Relaxed structures from a DFT study of the C11b WSi2(110) / 7.1 Cl atoms per nm² / C11b WSi2(110) junction

They can include metastable forms and reference structures, such as a clean host or a free molecule. Learned potentials proposed many of the starting structures, and made any amorphous part.

The stack (Cl5Si82W41), relaxed in r2SCAN under constraints:
128
Lattice="9.0292 0 0 4.4599 7.8509 0 0 0 40" pbc="T T F"
Si 1.114 0.648 6.5
Si 5.629 0.648 6.5
W 3.372 1.963 6.5
W 7.887 1.963 6.5
Si 5.631 3.277 6.5
Si 10.145 3.277 6.5
Si 3.344 4.574 6.5
Si 7.858 4.574 6.5
W 5.602 5.888 6.5
W 10.117 5.888 6.5
Si 7.861 7.203 6.5
Si 12.375 7.203 6.5
W 0 0 8.771
W 4.515 0 8.771
Si 2.258 1.314 8.771
Si 6.773 1.314 8.771
Si 4.486 2.611 8.771
Si 9.001 2.611 8.771
W 2.23 3.925 8.771
W 6.745 3.925 8.771
Si 4.488 5.24 8.771
Si 9.003 5.24 8.771
Si 6.716 6.536 8.771
Si 11.231 6.536 8.771
Si 5.63 0.65 11.049
Si 1.119 0.654 11.041
W 3.375 1.958 11.031
W 7.884 1.961 11.026
Si 5.624 3.274 11.038
Si 10.139 3.271 11.04
Si 3.351 4.577 11.038
Si 7.865 4.577 11.035
W 5.604 5.891 11.028
W 10.115 5.892 11.035
Si 7.859 7.203 11.047
Si 12.369 7.199 11.039
W 4.514 0.002 13.331
W 9.023 0.007 13.283
Si 2.255 1.315 13.335
Si 6.775 1.321 13.333
Si 4.485 2.617 13.325
Si 9.011 2.618 13.328
W 6.748 3.925 13.274
W 11.257 3.928 13.267
Si 4.474 5.233 13.33
Si 9.005 5.238 13.322
Si 6.708 6.539 13.324
Si 11.236 6.533 13.329
W 3.384 1.959 15.506
Si 5.625 3.308 15.53
Si 7.857 4.545 15.549
W 5.604 5.885 15.526
W 10.128 5.867 15.474
Si 1.09 0.648 15.563
Si 5.672 0.601 15.62
W 7.881 1.973 15.583
Si 10.206 3.288 15.598
Si 3.315 4.539 15.647
Si 7.845 7.111 15.626
Si 12.413 7.181 15.567
Si 4.097 0.567 17.505
Cl 7.638 1.926 17.946
Cl 5.78 5.802 18.011
Cl 8.704 4.907 19.125
Cl 1.467 0.973 19.16
Cl 3.236 4.436 19.274
W 7.509 6.996 19.443
Si 5.147 0.379 19.557
Si 6.147 6.128 21.439
Si 6.178 3.527 21.542
W 1.721 0.947 21.607
Si 4.019 2.267 21.615
Si 8.508 2.262 21.627
Si 10.683 3.508 21.63
W 3.913 4.827 21.639
W 8.499 4.85 21.597
Si 10.776 6.193 21.638
Si 12.916 7.446 21.559
Si 8.488 7.502 21.602
W 6.254 0.938 21.701
Si 0.622 0.278 23.82
Si 2.858 1.586 23.846
Si 2.849 4.208 23.847
Si 7.355 4.214 23.821
Si 5.097 5.519 23.824
Si 9.595 5.507 23.839
W 7.335 6.819 23.84
Si 5.144 0.293 23.858
Si 7.391 1.601 23.891
W 5.113 2.911 23.894
W 9.622 2.898 23.909
W 11.866 6.82 23.895
W 1.747 0.934 26.139
Si 3.996 2.252 26.133
Si 8.511 2.251 26.145
Si 6.234 3.557 26.131
Si 10.751 3.554 26.139
W 3.974 4.867 26.145
W 8.485 4.87 26.139
Si 6.225 6.176 26.122
Si 10.74 6.174 26.132
Si 8.458 7.475 26.124
Si 12.982 7.478 26.134
W 6.258 0.938 26.15
Si 0.629 0.291 28.402
Si 5.144 0.291 28.402
Si 2.857 1.588 28.402
Si 7.371 1.588 28.402
W 5.115 2.902 28.402
W 9.63 2.902 28.402
Si 2.859 4.217 28.402
Si 7.374 4.217 28.402
Si 5.087 5.514 28.402
Si 9.601 5.514 28.402
W 7.345 6.828 28.402
W 11.86 6.828 28.402
W 1.743 0.94 30.673
W 6.257 0.94 30.673
Si 4.001 2.254 30.673
Si 8.516 2.254 30.673
Si 6.229 3.551 30.673
Si 10.744 3.551 30.673
W 3.973 4.865 30.673
W 8.487 4.865 30.673
Si 6.231 6.18 30.673
Si 10.746 6.18 30.673
Si 8.459 7.476 30.673
Si 12.974 7.476 30.673

The stack (Cl5Si82W41), relaxed in r2SCAN under constraints:
128
Lattice="9.0292 0 0 4.4599 7.8509 0 0 0 40" pbc="T T F"
Si 1.114 0.648 6.5
Si 5.629 0.648 6.5
W 3.372 1.963 6.5
W 7.887 1.963 6.5
Si 5.631 3.277 6.5
Si 10.145 3.277 6.5
Si 3.344 4.574 6.5
Si 7.858 4.574 6.5
W 5.602 5.888 6.5
W 10.117 5.888 6.5
Si 7.861 7.203 6.5
Si 12.375 7.203 6.5
W 0 0 8.771
W 4.515 0 8.771
Si 2.258 1.314 8.771
Si 6.773 1.314 8.771
Si 4.486 2.611 8.771
Si 9.001 2.611 8.771
W 2.23 3.925 8.771
W 6.745 3.925 8.771
Si 4.488 5.24 8.771
Si 9.003 5.24 8.771
Si 6.716 6.536 8.771
Si 11.231 6.536 8.771
Si 5.636 0.654 11.042
W 3.371 1.963 11.024
W 7.891 1.957 11.033
Si 5.625 3.274 11.034
Si 10.139 3.271 11.038
Si 3.352 4.579 11.04
Si 7.864 4.578 11.03
W 5.599 5.895 11.034
W 10.118 5.89 11.032
Si 7.851 7.202 11.04
Si 1.115 0.649 11.052
Si 12.373 7.202 11.054
W 4.512 0.006 13.275
Si 2.258 1.315 13.335
Si 4.503 2.622 13.293
Si 8.999 2.608 13.333
W 2.231 3.921 13.273
W 6.745 3.924 13.264
Si 8.985 5.234 13.302
Si 6.723 6.542 13.335
Si 11.232 6.538 13.32
W 13.481 7.844 13.343
Si 6.764 1.306 13.353
Si 4.483 5.236 13.355
W 10.093 5.885 15.433
W 3.352 1.976 15.496
Si 5.64 3.266 15.516
Si 7.834 4.571 15.549
Si 1.177 0.645 15.641
Si 5.57 0.618 15.619
W 7.877 1.974 15.568
Si 10.131 3.346 15.555
Si 3.279 4.556 15.601
W 5.601 5.859 15.566
Si 7.904 7.202 15.607
Si 12.32 7.166 15.675
Si 2.171 1.655 17.696
W 0.176 0.038 17.777
Cl 7.84 2.001 18.038
Cl 5.3 5.549 17.994
Cl 11.529 6.852 18.791
Cl 10.429 3.513 18.881
Cl 4.914 2.627 18.956
Si 6.77 7.787 19.213
Si 0.555 0.36 20.768
Si 2.87 1.561 21.279
Si 7.43 1.622 21.305
W 5.169 2.897 21.286
W 9.716 2.963 21.327
Si 2.961 4.278 21.341
Si 7.459 4.255 21.259
Si 5.144 5.531 21.286
Si 9.631 5.543 21.296
W 11.902 6.841 21.308
Si 5.216 0.291 21.356
W 7.435 6.819 21.366
Si 8.597 2.25 23.519
Si 4.077 2.265 23.53
Si 6.316 3.57 23.532
Si 10.817 3.564 23.526
Si 6.293 6.201 23.527
Si 10.824 6.192 23.531
Si 13.066 7.496 23.492
W 1.828 0.961 23.556
W 6.34 0.958 23.581
W 4.057 4.878 23.579
W 8.568 4.865 23.579
Si 8.544 7.485 23.558
Si 0.701 0.301 25.816
Si 5.217 0.302 25.825
Si 2.931 1.601 25.793
Si 7.457 1.605 25.817
W 5.19 2.915 25.831
W 9.706 2.915 25.828
Si 2.929 4.225 25.819
Si 7.444 4.225 25.816
Si 5.171 5.53 25.817
Si 9.685 5.529 25.818
W 7.422 6.84 25.831
W 11.942 6.843 25.824
W 1.819 0.953 28.086
W 6.334 0.953 28.086
Si 4.078 2.267 28.086
Si 8.592 2.267 28.086
Si 6.306 3.564 28.086
Si 10.82 3.564 28.086
W 4.049 4.878 28.086
W 8.564 4.878 28.086
Si 6.308 6.192 28.086
Si 10.822 6.192 28.086
Si 8.536 7.489 28.086
Si 13.05 7.489 28.086
Si 0.706 0.304 30.357
Si 5.22 0.304 30.357
Si 2.933 1.601 30.357
Si 7.448 1.601 30.357
W 5.192 2.915 30.357
W 9.706 2.915 30.357
Si 2.936 4.23 30.357
Si 7.45 4.23 30.357
Si 5.163 5.526 30.357
Si 9.678 5.526 30.357
W 7.422 6.841 30.357
W 11.936 6.841 30.357

The stack (Cl5Si80W40), relaxed in r2SCAN under constraints:
125
Lattice="9.0292 0 0 4.4599 7.8509 0 0 0 40" pbc="T T F"
Si 1.114 0.648 6.5
Si 5.629 0.648 6.5
W 3.372 1.963 6.5
W 7.887 1.963 6.5
Si 5.631 3.277 6.5
Si 10.145 3.277 6.5
Si 3.344 4.574 6.5
Si 7.858 4.574 6.5
W 5.602 5.888 6.5
W 10.117 5.888 6.5
Si 7.861 7.203 6.5
Si 12.375 7.203 6.5
W 0 0 8.771
W 4.515 0 8.771
Si 2.258 1.314 8.771
Si 6.773 1.314 8.771
Si 4.486 2.611 8.771
Si 9.001 2.611 8.771
W 2.23 3.925 8.771
W 6.745 3.925 8.771
Si 4.488 5.24 8.771
Si 9.003 5.24 8.771
Si 6.716 6.536 8.771
Si 11.231 6.536 8.771
Si 1.12 0.652 11.044
Si 5.634 0.655 11.038
W 3.372 1.963 11.031
W 7.887 1.962 11.032
Si 5.625 3.274 11.042
Si 10.141 3.271 11.04
Si 3.352 4.576 11.038
Si 7.861 4.575 11.036
W 5.602 5.889 11.032
W 10.117 5.889 11.037
Si 7.853 7.202 11.041
Si 12.37 7.2 11.034
W 4.508 0.017 13.287
Si 2.264 1.319 13.336
Si 6.766 1.31 13.34
Si 4.487 2.612 13.337
Si 8.997 2.611 13.337
W 2.241 3.913 13.285
W 6.74 3.923 13.291
Si 4.481 5.236 13.339
Si 9.005 5.242 13.303
Si 6.715 6.533 13.338
Si 11.236 6.54 13.314
W 13.483 7.847 13.291
W 10.128 5.895 15.442
Si 1.074 0.619 15.515
Si 7.874 4.583 15.544
Si 5.62 0.62 15.633
W 3.339 1.948 15.596
W 7.904 1.986 15.569
Si 5.636 3.275 15.562
Si 10.164 3.358 15.568
Si 3.314 4.586 15.629
W 5.63 5.887 15.569
Si 7.938 7.185 15.574
Si 12.39 7.21 15.622
Cl 2.903 1.731 17.936
Cl 8.23 2.234 17.979
Cl 6.01 6.015 17.984
Cl 5.627 0.215 18.733
Cl 2.88 4.897 18.718
W 5.51 0.637 21.097
Si 3.262 2.007 21.059
Si 7.772 2.014 21.064
Si 5.432 3.274 21.07
Si 9.922 3.263 21.072
W 3.174 4.644 21.092
Si 5.491 5.936 21.061
Si 7.64 7.189 21.073
W 0.976 0.682 21.215
W 7.706 4.6 21.217
Si 9.94 5.897 21.177
Si 12.238 7.232 21.163
Si 4.372 0.033 23.333
Si 6.604 1.331 23.339
Si 11.117 3.957 23.332
Si 4.319 5.257 23.338
Si 8.893 0.036 23.37
Si 2.092 1.332 23.353
W 4.346 2.645 23.368
W 8.86 2.644 23.4
Si 6.598 3.955 23.355
Si 8.823 5.25 23.376
W 6.575 6.571 23.4
W 11.091 6.569 23.403
W 0.973 0.681 25.645
W 5.484 0.685 25.649
Si 3.226 1.993 25.635
Si 7.736 1.991 25.642
Si 5.461 3.294 25.635
Si 9.981 3.295 25.64
W 3.204 4.602 25.649
W 7.716 4.606 25.645
Si 5.452 5.915 25.642
Si 9.972 5.919 25.642
Si 7.695 7.223 25.64
Si 12.206 7.219 25.643
Si 4.372 0.032 27.908
Si 8.886 0.032 27.908
Si 2.085 1.328 27.908
Si 6.599 1.328 27.908
W 4.343 2.643 27.908
W 8.858 2.643 27.908
Si 6.602 3.957 27.908
Si 11.116 3.957 27.908
Si 4.315 5.254 27.908
Si 8.829 5.254 27.908
W 6.573 6.568 27.908
W 11.088 6.568 27.908
W 0.971 0.68 30.179
W 5.486 0.68 30.179
Si 3.229 1.995 30.179
Si 7.744 1.995 30.179
Si 5.457 3.291 30.179
Si 9.972 3.291 30.179
W 3.201 4.606 30.179
W 7.715 4.606 30.179
Si 5.459 5.92 30.179
Si 9.974 5.92 30.179
Si 7.687 7.217 30.179
Si 12.202 7.217 30.179

The stack (Cl5Si82W41), relaxed in r2SCAN under constraints:
128
Lattice="9.0292 0 0 4.4599 7.8509 0 0 0 40" pbc="T T F"
Si 1.114 0.648 6.5
Si 5.629 0.648 6.5
W 3.372 1.963 6.5
W 7.887 1.963 6.5
Si 5.631 3.277 6.5
Si 10.145 3.277 6.5
Si 3.344 4.574 6.5
Si 7.858 4.574 6.5
W 5.602 5.888 6.5
W 10.117 5.888 6.5
Si 7.861 7.203 6.5
Si 12.375 7.203 6.5
W 0 0 8.771
W 4.515 0 8.771
Si 2.258 1.314 8.771
Si 6.773 1.314 8.771
Si 4.486 2.611 8.771
Si 9.001 2.611 8.771
W 2.23 3.925 8.771
W 6.745 3.925 8.771
Si 4.488 5.24 8.771
Si 9.003 5.24 8.771
Si 6.716 6.536 8.771
Si 11.231 6.536 8.771
Si 1.116 0.655 11.045
Si 5.637 0.655 11.036
W 3.366 1.97 11.032
W 7.892 1.963 11.029
Si 5.622 3.273 11.042
Si 3.345 4.576 11.042
Si 7.865 4.573 11.041
W 5.6 5.889 11.027
W 10.121 5.883 11.027
Si 7.856 7.202 11.03
Si 12.37 7.202 11.036
Si 10.139 3.276 11.056
W 4.525 0.003 13.248
W 9.024 0.005 13.297
Si 2.26 1.32 13.344
Si 6.769 1.311 13.332
Si 4.491 2.615 13.34
W 6.749 3.907 13.277
W 11.256 3.928 13.319
Si 4.47 5.227 13.318
Si 8.996 5.244 13.324
Si 6.72 6.531 13.294
Si 11.245 6.548 13.322
Si 9.011 2.617 13.374
Si 1.106 0.533 15.542
W 5.628 5.865 15.479
W 10.085 5.973 15.514
Si 7.87 7.186 15.494
Si 5.577 0.735 15.554
W 3.324 1.919 15.568
W 7.887 1.989 15.566
Si 5.638 3.29 15.608
Si 7.814 4.581 15.568
Si 12.334 7.192 15.601
Si 10.137 3.485 15.671
Si 3.355 4.604 15.653
W 1.509 1.885 17.527
Si 5.672 7.125 17.666
Cl 9.582 6.335 17.903
Cl 8.158 2.187 18.025
Cl 12.771 6.952 18.848
Cl 5.643 3.808 18.961
Cl 10.984 3.79 18.963
Si 2.828 0.398 19.08
Si 1.421 1.118 21.011
Si 6.04 1.064 21.297
Si 8.201 2.358 21.305
W 5.944 3.705 21.323
Si 8.265 5.035 21.294
Si 10.404 6.322 21.273
Si 3.712 2.351 21.386
W 10.507 3.717 21.373
Si 3.713 5.025 21.439
Si 5.946 6.306 21.36
W 8.193 7.624 21.356
W 12.724 7.578 21.36
Si 0.355 0.417 23.54
Si 4.868 0.418 23.567
W 2.6 1.732 23.594
W 7.12 1.731 23.598
Si 4.867 3.042 23.578
Si 9.369 3.028 23.556
Si 2.564 4.344 23.589
Si 7.098 4.345 23.561
W 4.839 5.65 23.637
W 9.347 5.652 23.606
Si 7.086 6.981 23.562
Si 11.602 6.968 23.562
Si 3.715 2.377 25.841
Si 8.226 5.003 25.849
Si 1.483 1.08 25.854
Si 5.998 1.078 25.856
Si 8.237 2.381 25.85
W 5.976 3.687 25.868
W 10.487 3.694 25.865
Si 3.714 5.004 25.864
Si 5.954 6.307 25.86
Si 10.465 6.31 25.853
W 8.205 7.618 25.864
W 12.72 7.623 25.861
Si 0.343 0.415 28.123
Si 4.858 0.415 28.123
W 2.601 1.73 28.123
W 7.116 1.73 28.123
Si 4.86 3.044 28.123
Si 9.374 3.044 28.123
Si 2.573 4.341 28.123
Si 7.088 4.341 28.123
W 4.831 5.655 28.123
W 9.346 5.655 28.123
Si 7.09 6.969 28.123
Si 11.604 6.969 28.123
Si 1.487 1.081 30.394
Si 6.002 1.081 30.394
Si 3.715 2.378 30.394
Si 8.23 2.378 30.394
W 5.974 3.692 30.394
W 10.488 3.692 30.394
Si 3.717 5.007 30.394
Si 8.232 5.007 30.394
Si 5.945 6.303 30.394
Si 10.46 6.303 30.394
W 8.204 7.618 30.394
W 12.718 7.618 30.394

The stack (Cl5Si82W41), relaxed in r2SCAN under constraints:
128
Lattice="9.0292 0 0 4.4599 7.8509 0 0 0 40" pbc="T T F"
Si 1.114 0.648 6.5
Si 5.629 0.648 6.5
W 3.372 1.963 6.5
W 7.887 1.963 6.5
Si 5.631 3.277 6.5
Si 10.145 3.277 6.5
Si 3.344 4.574 6.5
Si 7.858 4.574 6.5
W 5.602 5.888 6.5
W 10.117 5.888 6.5
Si 7.861 7.203 6.5
Si 12.375 7.203 6.5
W 0 0 8.771
W 4.515 0 8.771
Si 2.258 1.314 8.771
Si 6.773 1.314 8.771
Si 4.486 2.611 8.771
Si 9.001 2.611 8.771
W 2.23 3.925 8.771
W 6.745 3.925 8.771
Si 4.488 5.24 8.771
Si 9.003 5.24 8.771
Si 6.716 6.536 8.771
Si 11.231 6.536 8.771
Si 1.119 0.651 11.042
Si 5.634 0.652 11.032
W 3.37 1.968 11.026
W 7.888 1.964 11.036
Si 5.625 3.278 11.041
Si 10.142 3.275 11.047
Si 3.349 4.578 11.049
Si 7.862 4.577 11.042
W 5.601 5.887 11.029
W 10.117 5.884 11.028
Si 7.853 7.2 11.037
Si 12.369 7.195 11.039
W 4.517 0.006 13.258
Si 2.255 1.318 13.33
Si 6.77 1.315 13.311
Si 4.494 2.619 13.322
Si 9.005 2.618 13.33
W 6.739 3.936 13.296
W 11.259 3.928 13.305
Si 8.999 5.238 13.333
Si 6.712 6.533 13.319
Si 11.233 6.538 13.336
W 4.46 7.841 13.283
Si 4.479 5.235 13.351
Si 5.621 0.662 15.536
W 3.355 1.926 15.515
W 7.878 1.959 15.457
W 10.093 5.916 15.517
Si 7.864 7.197 15.484
Si 1.063 0.639 15.562
Si 5.637 3.261 15.609
Si 10.158 3.311 15.629
Si 7.863 4.521 15.634
W 5.634 5.888 15.573
Si 12.386 7.216 15.615
Si 3.322 4.539 15.654
Cl 3.031 1.37 17.96
Si 6.13 5.529 18.007
Cl 9.92 6.4 18.055
Cl 8.246 0.082 18.799
Cl 5.517 3.534 18.805
Cl 9.751 3.312 18.88
Si 8.069 6.026 19.215
W 6.083 7.659 19.288
Si 5.64 5.979 21.113
Si 3.433 2.185 21.234
Si 7.975 4.734 21.198
Si 5.752 0.882 21.286
Si 1.197 1.035 21.337
Si 7.916 2.204 21.306
W 5.698 3.462 21.348
W 10.222 3.53 21.315
Si 3.434 4.819 21.252
Si 10.206 6.161 21.279
W 7.927 7.438 21.313
W 12.479 7.472 21.269
Si 4.606 0.246 23.526
Si 9.116 0.229 23.502
Si 4.587 2.858 23.522
Si 9.107 2.878 23.514
Si 6.829 4.171 23.516
Si 11.363 4.181 23.511
W 4.574 5.487 23.533
W 9.092 5.475 23.536
Si 6.823 6.783 23.477
Si 11.346 6.79 23.509
W 6.86 1.546 23.567
W 2.338 1.566 23.557
Si 1.225 0.903 25.792
Si 5.736 0.903 25.805
Si 3.463 2.208 25.808
Si 7.979 2.206 25.801
W 5.717 3.521 25.808
W 10.231 3.519 25.808
Si 3.457 4.832 25.793
Si 7.972 4.834 25.796
Si 5.693 6.133 25.791
Si 10.205 6.13 25.791
W 7.943 7.443 25.808
W 12.461 7.441 25.81
Si 4.599 0.241 28.067
Si 9.114 0.241 28.067
W 2.343 1.556 28.067
W 6.858 1.556 28.067
Si 4.601 2.87 28.067
Si 9.116 2.87 28.067
Si 6.829 4.167 28.067
Si 11.344 4.167 28.067
W 4.573 5.481 28.067
W 9.088 5.481 28.067
Si 6.831 6.795 28.067
Si 11.346 6.795 28.067
Si 1.229 0.907 30.338
Si 5.744 0.907 30.338
Si 3.457 2.204 30.338
Si 7.971 2.204 30.338
W 5.715 3.518 30.338
W 10.23 3.518 30.338
Si 3.459 4.833 30.338
Si 7.974 4.833 30.338
Si 5.687 6.129 30.338
Si 10.201 6.129 30.338
W 7.945 7.444 30.338
W 12.46 7.444 30.338

The stack (Cl5Si84W42), relaxed in r2SCAN under constraints:
131
Lattice="9.0292 0 0 4.4599 7.8509 0 0 0 40" pbc="T T F"
Si 1.114 0.648 6.5
Si 5.629 0.648 6.5
W 3.372 1.963 6.5
W 7.887 1.963 6.5
Si 5.631 3.277 6.5
Si 10.145 3.277 6.5
Si 3.344 4.574 6.5
Si 7.858 4.574 6.5
W 5.602 5.888 6.5
W 10.117 5.888 6.5
Si 7.861 7.203 6.5
Si 12.375 7.203 6.5
W 0 0 8.771
W 4.515 0 8.771
Si 2.258 1.314 8.771
Si 6.773 1.314 8.771
Si 4.486 2.611 8.771
Si 9.001 2.611 8.771
W 2.23 3.925 8.771
W 6.745 3.925 8.771
Si 4.488 5.24 8.771
Si 9.003 5.24 8.771
Si 6.716 6.536 8.771
Si 11.231 6.536 8.771
Si 1.119 0.651 11.044
Si 5.635 0.652 11.044
W 3.374 1.961 11.03
W 7.887 1.962 11.027
Si 5.626 3.272 11.043
Si 10.142 3.274 11.036
Si 3.349 4.576 11.037
Si 7.863 4.576 11.04
W 5.601 5.888 11.028
W 10.117 5.891 11.029
Si 7.858 7.201 11.047
Si 12.369 7.2 11.042
W 4.512 0.011 13.301
Si 2.255 1.316 13.34
Si 6.776 1.313 13.34
Si 4.496 2.618 13.344
Si 9.016 2.618 13.302
W 2.234 3.919 13.279
W 6.741 3.927 13.285
Si 4.469 5.227 13.317
Si 9.003 5.232 13.321
Si 6.707 6.532 13.31
Si 11.239 6.545 13.342
W 4.458 7.847 13.287
W 7.863 1.949 15.514
W 5.642 5.904 15.499
W 10.145 5.887 15.539
Si 7.866 7.158 15.512
Si 1.062 0.658 15.557
Si 5.637 0.704 15.619
W 3.354 1.944 15.568
Si 5.662 3.333 15.641
Si 10.123 3.301 15.559
Si 7.862 4.519 15.581
Si 3.352 4.559 15.59
Si 12.457 7.156 15.653
Si 6.992 0.94 17.665
W 4.504 0.029 17.756
Cl 6.672 6.417 17.863
Cl 2.968 1.894 18.001
Si 10.421 5.774 18.009
Cl 9.756 3.893 18.741
Cl 4.037 5.334 19.449
Cl 9.454 0.787 19.61
Si 5.517 1.384 19.551
W 11.628 7.34 19.681
Si 9.051 6.655 19.91
Si 3.628 0.301 21.885
Si 8.223 0.253 21.938
W 5.946 1.57 21.928
Si 3.682 2.871 21.929
Si 8.233 2.931 21.9
Si 5.98 4.142 21.936
Si 10.403 4.092 21.853
W 3.715 5.455 21.926
Si 10.498 6.672 21.867
W 1.41 1.526 22.011
W 8.212 5.518 22.003
Si 5.975 6.775 21.95
Si 4.856 0.897 24.144
Si 11.593 4.815 24.149
Si 9.374 0.901 24.183
Si 2.585 2.207 24.188
Si 7.089 2.206 24.175
W 4.828 3.513 24.218
W 9.345 3.509 24.215
Si 7.071 4.82 24.199
Si 4.803 6.117 24.158
Si 9.314 6.127 24.163
W 7.061 7.441 24.216
W 11.574 7.429 24.18
Si 8.229 0.235 26.448
Si 10.455 6.787 26.448
Si 3.719 0.237 26.454
W 1.456 1.55 26.468
W 5.973 1.544 26.466
Si 3.711 2.861 26.459
Si 8.224 2.86 26.456
Si 5.945 4.162 26.461
Si 10.463 4.166 26.455
W 3.684 5.478 26.463
W 8.202 5.475 26.47
Si 5.939 6.786 26.456
Si 4.857 0.901 28.725
Si 9.372 0.901 28.725
Si 2.571 2.198 28.725
Si 7.085 2.198 28.725
W 4.829 3.512 28.725
W 9.344 3.512 28.725
Si 7.087 4.827 28.725
Si 11.602 4.827 28.725
Si 4.801 6.123 28.725
Si 9.315 6.123 28.725
W 7.059 7.438 28.725
W 11.574 7.438 28.725
Si 3.713 0.235 30.996
Si 8.228 0.235 30.996
W 1.457 1.549 30.996
W 5.971 1.549 30.996
Si 3.715 2.864 30.996
Si 8.23 2.864 30.996
Si 5.943 4.16 30.996
Si 10.457 4.16 30.996
W 3.687 5.475 30.996
W 8.201 5.475 30.996
Si 5.945 6.789 30.996
Si 10.46 6.789 30.996

One of the parted halves (Cl2Si40W20), relaxed in r2SCAN with the first 24 atoms held:
62
Lattice="9.0292 0 0 4.4599 7.8509 0 0 0 40" pbc="T T F"
W 0.001 0 27.328
W 4.515 0 27.328
Si 2.259 1.315 27.328
Si 6.774 1.315 27.328
Si 4.487 2.611 27.328
Si 9.001 2.611 27.328
W 2.231 3.926 27.328
W 6.745 3.926 27.328
Si 4.489 5.24 27.328
Si 9.004 5.24 27.328
Si 6.717 6.537 27.328
Si 11.231 6.537 27.328
Si 1.115 0.649 29.598
Si 5.629 0.649 29.598
W 3.373 1.963 29.598
W 7.888 1.963 29.598
Si 5.631 3.277 29.598
Si 10.146 3.277 29.598
Si 3.345 4.574 29.598
Si 7.859 4.574 29.598
W 5.603 5.888 29.598
W 10.117 5.888 29.598
Si 7.861 7.203 29.598
Si 12.376 7.203 29.598
Cl 7.892 1.964 18.113
Cl 10.115 5.888 18.113
Si 1.126 0.6 20.496
Si 5.573 0.666 20.533
W 7.889 1.964 20.471
Si 5.622 3.329 20.496
Si 10.206 3.26 20.532
Si 3.356 4.524 20.496
Si 7.8 4.593 20.532
W 10.117 5.889 20.47
Si 12.434 7.187 20.532
Si 7.85 7.254 20.497
W 3.375 1.963 20.662
W 5.602 5.89 20.662
W 9.019 0.019 22.81
Si 2.259 1.314 22.789
Si 6.776 1.318 22.751
Si 4.488 2.613 22.789
Si 8.999 2.61 22.751
W 6.756 3.909 22.81
W 11.249 3.944 22.81
Si 4.488 5.24 22.789
Si 9.006 5.244 22.751
Si 6.718 6.539 22.789
Si 11.229 6.535 22.751
W 8.986 7.834 22.81
Si 1.117 0.654 25.064
Si 5.639 0.65 25.055
W 3.373 1.963 25.062
W 7.888 1.963 25.068
Si 5.629 3.273 25.064
Si 10.136 3.276 25.055
Si 3.347 4.58 25.064
Si 7.869 4.576 25.055
W 5.603 5.889 25.062
W 10.118 5.889 25.068
Si 7.859 7.198 25.064
Si 12.366 7.202 25.055

One of the parted halves (Cl2Si40W20), relaxed in r2SCAN with the first 24 atoms held:
62
Lattice="9.0292 0 0 4.4599 7.8509 0 0 0 40" pbc="T T F"
Si 1.114 0.648 6.5
Si 5.629 0.648 6.5
W 3.372 1.963 6.5
W 7.887 1.963 6.5
Si 5.631 3.277 6.5
Si 10.145 3.277 6.5
Si 3.344 4.574 6.5
Si 7.858 4.574 6.5
W 5.602 5.888 6.5
W 10.117 5.888 6.5
Si 7.861 7.203 6.5
Si 12.375 7.203 6.5
W 0 0 8.771
W 4.515 0 8.771
Si 2.258 1.314 8.771
Si 6.773 1.314 8.771
Si 4.486 2.611 8.771
Si 9.001 2.611 8.771
W 2.23 3.925 8.771
W 6.745 3.925 8.771
Si 4.488 5.24 8.771
Si 9.003 5.24 8.771
Si 6.716 6.536 8.771
Si 11.231 6.536 8.771
Si 5.638 0.65 11.043
Si 1.117 0.653 11.034
W 3.373 1.962 11.036
W 7.887 1.962 11.03
Si 5.628 3.271 11.034
Si 10.136 3.275 11.043
Si 3.347 4.579 11.034
Si 7.868 4.575 11.043
W 5.603 5.888 11.036
W 10.117 5.888 11.03
Si 7.858 7.197 11.034
Si 12.366 7.201 11.043
W 9.019 0.017 13.288
Si 2.258 1.313 13.309
Si 6.776 1.316 13.346
Si 4.488 2.611 13.309
Si 8.999 2.608 13.347
W 6.756 3.907 13.287
W 11.249 3.943 13.288
Si 4.488 5.238 13.308
Si 9.006 5.242 13.347
Si 6.717 6.537 13.309
Si 11.229 6.533 13.347
W 8.986 7.832 13.288
W 3.373 1.962 15.436
W 5.603 5.887 15.436
Si 1.125 0.598 15.601
Si 5.571 0.666 15.564
W 7.888 1.962 15.625
Si 5.621 3.326 15.6
Si 10.205 3.259 15.565
Si 3.355 4.523 15.6
Si 7.801 4.591 15.564
W 10.118 5.887 15.627
Si 12.435 7.185 15.564
Si 7.851 7.252 15.601
Cl 7.889 1.965 17.983
Cl 10.122 5.884 17.984

One of the parted halves (Cl3Si40W20), relaxed in r2SCAN with the first 24 atoms held:
63
Lattice="9.0292 0 0 4.4599 7.8509 0 0 0 40" pbc="T T F"
W 0.001 0 27.328
W 4.515 0 27.328
Si 2.259 1.315 27.328
Si 6.774 1.315 27.328
Si 4.487 2.611 27.328
Si 9.001 2.611 27.328
W 2.231 3.926 27.328
W 6.745 3.926 27.328
Si 4.489 5.24 27.328
Si 9.004 5.24 27.328
Si 6.717 6.537 27.328
Si 11.231 6.537 27.328
Si 1.115 0.649 29.598
Si 5.629 0.649 29.598
W 3.373 1.963 29.598
W 7.888 1.963 29.598
Si 5.631 3.277 29.598
Si 10.146 3.277 29.598
Si 3.345 4.574 29.598
Si 7.859 4.574 29.598
W 5.603 5.888 29.598
W 10.117 5.888 29.598
Si 7.861 7.203 29.598
Si 12.376 7.203 29.598
Cl 3.37 1.962 18.134
Cl 5.602 5.891 18.125
Cl 10.119 5.888 18.134
Si 5.628 0.649 20.525
Si 1.054 0.672 20.501
W 3.372 1.964 20.508
Si 5.692 3.255 20.502
Si 10.146 3.278 20.526
Si 7.849 4.51 20.501
W 5.602 5.888 20.475
W 10.116 5.889 20.508
Si 12.385 7.267 20.501
Si 3.321 4.562 20.559
Si 7.883 7.218 20.559
W 7.887 1.963 20.68
W 4.513 0 22.807
Si 2.257 1.315 22.762
Si 6.771 1.313 22.798
Si 4.488 2.612 22.763
Si 9.004 2.613 22.798
W 2.232 3.927 22.808
W 6.734 3.944 22.806
Si 4.492 5.243 22.755
Si 9.002 5.239 22.762
Si 6.713 6.535 22.755
Si 11.232 6.538 22.762
W 4.471 7.833 22.805
Si 1.122 0.649 25.06
Si 5.632 0.65 25.066
W 3.373 1.963 25.066
W 7.887 1.963 25.06
Si 5.623 3.277 25.061
Si 10.143 3.276 25.065
Si 3.351 4.578 25.056
Si 7.863 4.581 25.061
W 5.603 5.889 25.066
W 10.117 5.889 25.066
Si 7.854 7.199 25.056
Si 12.371 7.196 25.06
